Relaxed structures: Fm-3m TiN(100) on P-42m AgIn5Se8(001)

8 cells of TiN(100) on 2 of AgIn5Se8(001), with [011] along [010]; the film is strained by −2.9% and −2.9% in the plane and +1.2% along its normal. The learned potential PET-MAD placed the film on the substrate, for up to three pairs of terminations. DFT then relaxed up to 6 Å on each side of the interface, with the rest of the substrate held and the rest of the film rigid, and the same atoms of each slab alone.

The interface (4 Ag, 20 In, 48 N, 32 Se and 48 Ti atoms), relaxed in r2SCAN+rVV10:
152
Lattice="0 5.8092 0 -11.6184 0 0 0 0 48" pbc="T T F"
Ag -0.003 0.003 6.682
Se -7.252 1.457 6.82
Se -4.375 4.37 6.814
Se -1.731 1.735 6.879
Se -9.887 4.085 6.878
In -5.807 2.91 8.321
In -8.605 0.021 8.377
In -11.617 2.909 8.424
In -3.013 5.795 8.374
Se -10.284 1.287 10.052
Se -4.516 1.35 10.074
Se -7.105 4.465 10.076
Se -1.339 4.527 10.052
In -8.714 2.905 11.386
In -2.905 2.905 11.386
Se -7.115 1.306 12.693
Se -1.306 1.306 12.693
Se -10.313 4.504 12.693
Se -4.504 4.504 12.693
In -8.714 0 14.374
In -2.905 0 14.374
In -5.809 2.905 14.374
In 0 2.905 14.374
Se -10.017 1.601 15.889
Se -4.208 1.601 15.889
Se -7.41 4.208 15.889
Se -1.601 4.208 15.889
Ag -5.809 0 17.252
Ag 0 0 17.252
Se -7.41 1.601 18.616
Se -1.601 1.601 18.616
Se -10.017 4.208 18.616
Se -4.208 4.208 18.616
In -8.714 0 20.131
In -2.905 0 20.131
In -5.809 2.905 20.131
In 0 2.905 20.131
Se -10.313 1.306 21.812
Se -4.504 1.306 21.812
Se -7.115 4.504 21.812
Se -1.306 4.504 21.812
In -8.714 2.905 23.119
In -2.905 2.905 23.119
Se -7.154 1.284 24.516
Se -1.301 1.351 24.52
Se -10.319 4.457 24.521
Se -4.468 4.524 24.517
In -5.812 2.905 26.116
In -8.782 0.011 26.182
In -0.002 2.905 26.233
In -2.84 5.798 26.181
Se -4.061 1.762 27.705
Se -7.566 4.043 27.705
Se -10.191 1.435 27.775
Se -1.437 4.371 27.775
Ag -5.819 0.003 28.075
N -8.721 0.001 30.512
N -5.816 0.003 30.521
N -2.912 0.004 30.512
N -5.816 2.907 30.513
N -0.007 2.907 30.511
N -0.007 0.003 30.562
Ti -10.176 1.453 30.576
Ti -4.354 1.464 30.603
N -8.726 2.905 30.563
N -2.907 2.909 30.563
Ti -7.278 4.35 30.603
Ti -1.457 4.361 30.576
Ti -7.282 1.465 30.668
Ti -1.457 1.455 30.659
Ti -10.176 4.36 30.659
Ti -4.351 4.35 30.668
Ti -8.725 0.003 32.687
Ti -5.816 0.003 32.701
Ti -2.908 0.003 32.687
Ti -0.007 0.003 32.708
N -10.175 1.455 32.655
N -7.27 1.454 32.663
N -4.362 1.455 32.657
N -1.458 1.455 32.662
Ti -8.725 2.906 32.709
Ti -5.816 2.907 32.689
Ti -2.908 2.909 32.709
Ti -0.007 2.907 32.683
N -10.175 4.36 32.662
N -7.27 4.359 32.657
N -4.363 4.36 32.663
N -1.458 4.36 32.655
N -8.721 0.003 34.838
N -5.816 0.003 34.84
N -2.912 0.003 34.838
N -0.007 0.003 34.844
Ti -10.175 1.455 34.78
Ti -7.268 1.454 34.773
Ti -4.363 1.456 34.773
Ti -1.459 1.454 34.773
N -8.721 2.907 34.844
N -5.816 2.907 34.839
N -2.911 2.908 34.844
N -0.007 2.907 34.837
Ti -10.174 4.361 34.773
Ti -7.27 4.359 34.773
Ti -4.365 4.361 34.773
Ti -1.458 4.36 34.78
N -10.172 1.455 36.94
N -7.268 1.455 36.94
N -4.363 1.455 36.94
N -1.458 1.455 36.94
N -10.172 4.359 36.94
N -7.268 4.359 36.94
N -4.363 4.359 36.94
N -1.458 4.359 36.94
Ti -8.721 0.004 36.972
Ti -5.816 0.004 36.972
Ti -2.912 0.004 36.972
Ti -0.007 0.004 36.972
Ti -8.721 2.908 36.972
Ti -5.816 2.908 36.972
Ti -2.912 2.908 36.972
Ti -0.007 2.908 36.972
N -8.722 0.002 39.09
N -5.817 0.002 39.09
N -2.912 0.002 39.09
N -0.008 0.002 39.09
Ti -10.176 1.454 39.067
Ti -7.271 1.454 39.067
Ti -4.367 1.454 39.067
Ti -1.462 1.454 39.067
N -8.722 2.906 39.09
N -5.817 2.906 39.09
N -2.912 2.906 39.09
N -0.008 2.906 39.09
Ti -10.176 4.359 39.067
Ti -7.271 4.359 39.067
Ti -4.367 4.359 39.067
Ti -1.462 4.359 39.067
Ti -8.721 0.001 41.1
Ti -5.817 0.001 41.1
Ti -2.912 0.001 41.1
Ti -0.008 0.001 41.1
Ti -8.721 2.906 41.1
Ti -5.817 2.906 41.1
Ti -2.912 2.906 41.1
Ti -0.008 2.906 41.1
N -10.173 1.455 41.317
N -7.269 1.455 41.317
N -4.364 1.455 41.317
N -1.459 1.455 41.317
N -10.173 4.36 41.317
N -7.269 4.36 41.317
N -4.364 4.36 41.317
N -1.459 4.36 41.317

The strained slab of Fm-3m TiN(100) alone (48 N and 48 Ti atoms), relaxed in r2SCAN+rVV10:
96
Lattice="0 5.8092 0 -11.6184 0 0 0 0 24" pbc="T T F"
N -8.721 0.004 6.589
N -5.816 0.004 6.589
N -2.911 0.004 6.589
N -0.007 0.004 6.589
N -8.721 2.909 6.589
N -5.816 2.909 6.589
N -2.912 2.909 6.589
N -0.007 2.909 6.589
Ti -10.173 1.457 6.787
Ti -7.268 1.456 6.787
Ti -4.364 1.456 6.787
Ti -1.459 1.456 6.787
Ti -10.173 4.361 6.787
Ti -7.268 4.361 6.787
Ti -4.364 4.361 6.787
Ti -1.459 4.361 6.787
Ti -8.721 0.004 8.825
Ti -5.816 0.004 8.825
Ti -2.912 0.004 8.825
Ti -0.007 0.004 8.825
N -10.173 1.457 8.778
N -7.268 1.457 8.778
N -4.364 1.457 8.778
N -1.459 1.457 8.778
Ti -8.721 2.909 8.825
Ti -5.816 2.909 8.825
Ti -2.912 2.909 8.825
Ti -0.007 2.909 8.825
N -10.173 4.361 8.778
N -7.268 4.361 8.778
N -4.364 4.361 8.778
N -1.459 4.361 8.778
Ti -10.173 1.457 10.883
Ti -7.268 1.457 10.882
Ti -4.364 1.457 10.882
Ti -1.459 1.457 10.883
Ti -10.173 4.361 10.883
Ti -7.268 4.362 10.882
Ti -4.364 4.362 10.882
Ti -1.459 4.361 10.883
N -8.72 0.004 10.959
N -5.816 0.004 10.959
N -2.911 0.004 10.959
N -0.007 0.004 10.959
N -8.72 2.909 10.959
N -5.816 2.909 10.959
N -2.911 2.909 10.959
N -0.007 2.909 10.959
Ti -8.721 0.005 13.087
Ti -5.816 0.005 13.087
Ti -2.911 0.005 13.087
Ti -0.007 0.005 13.087
N -10.172 1.456 13.055
N -7.267 1.456 13.055
N -4.363 1.456 13.055
N -1.458 1.456 13.055
Ti -8.721 2.91 13.087
Ti -5.816 2.91 13.087
Ti -2.911 2.91 13.087
Ti -0.007 2.91 13.087
N -10.172 4.361 13.055
N -7.267 4.361 13.055
N -4.363 4.361 13.055
N -1.458 4.361 13.055
N -8.722 0.003 15.206
N -5.817 0.003 15.206
N -2.912 0.003 15.206
N -0.008 0.003 15.206
Ti -10.176 1.456 15.183
Ti -7.271 1.456 15.183
Ti -4.367 1.456 15.183
Ti -1.462 1.456 15.183
N -8.722 2.908 15.206
N -5.817 2.908 15.206
N -2.912 2.908 15.206
N -0.008 2.908 15.206
Ti -10.176 4.36 15.183
Ti -7.271 4.36 15.183
Ti -4.367 4.36 15.183
Ti -1.462 4.36 15.183
Ti -8.721 0.003 17.215
Ti -5.817 0.003 17.215
Ti -2.912 0.003 17.215
Ti -0.007 0.003 17.215
Ti -8.721 2.908 17.215
Ti -5.817 2.908 17.215
Ti -2.912 2.908 17.215
Ti -0.007 2.908 17.215
N -10.173 1.457 17.432
N -7.269 1.457 17.432
N -4.364 1.457 17.432
N -1.459 1.457 17.432
N -10.173 4.362 17.432
N -7.269 4.362 17.432
N -4.364 4.362 17.432
N -1.459 4.362 17.432
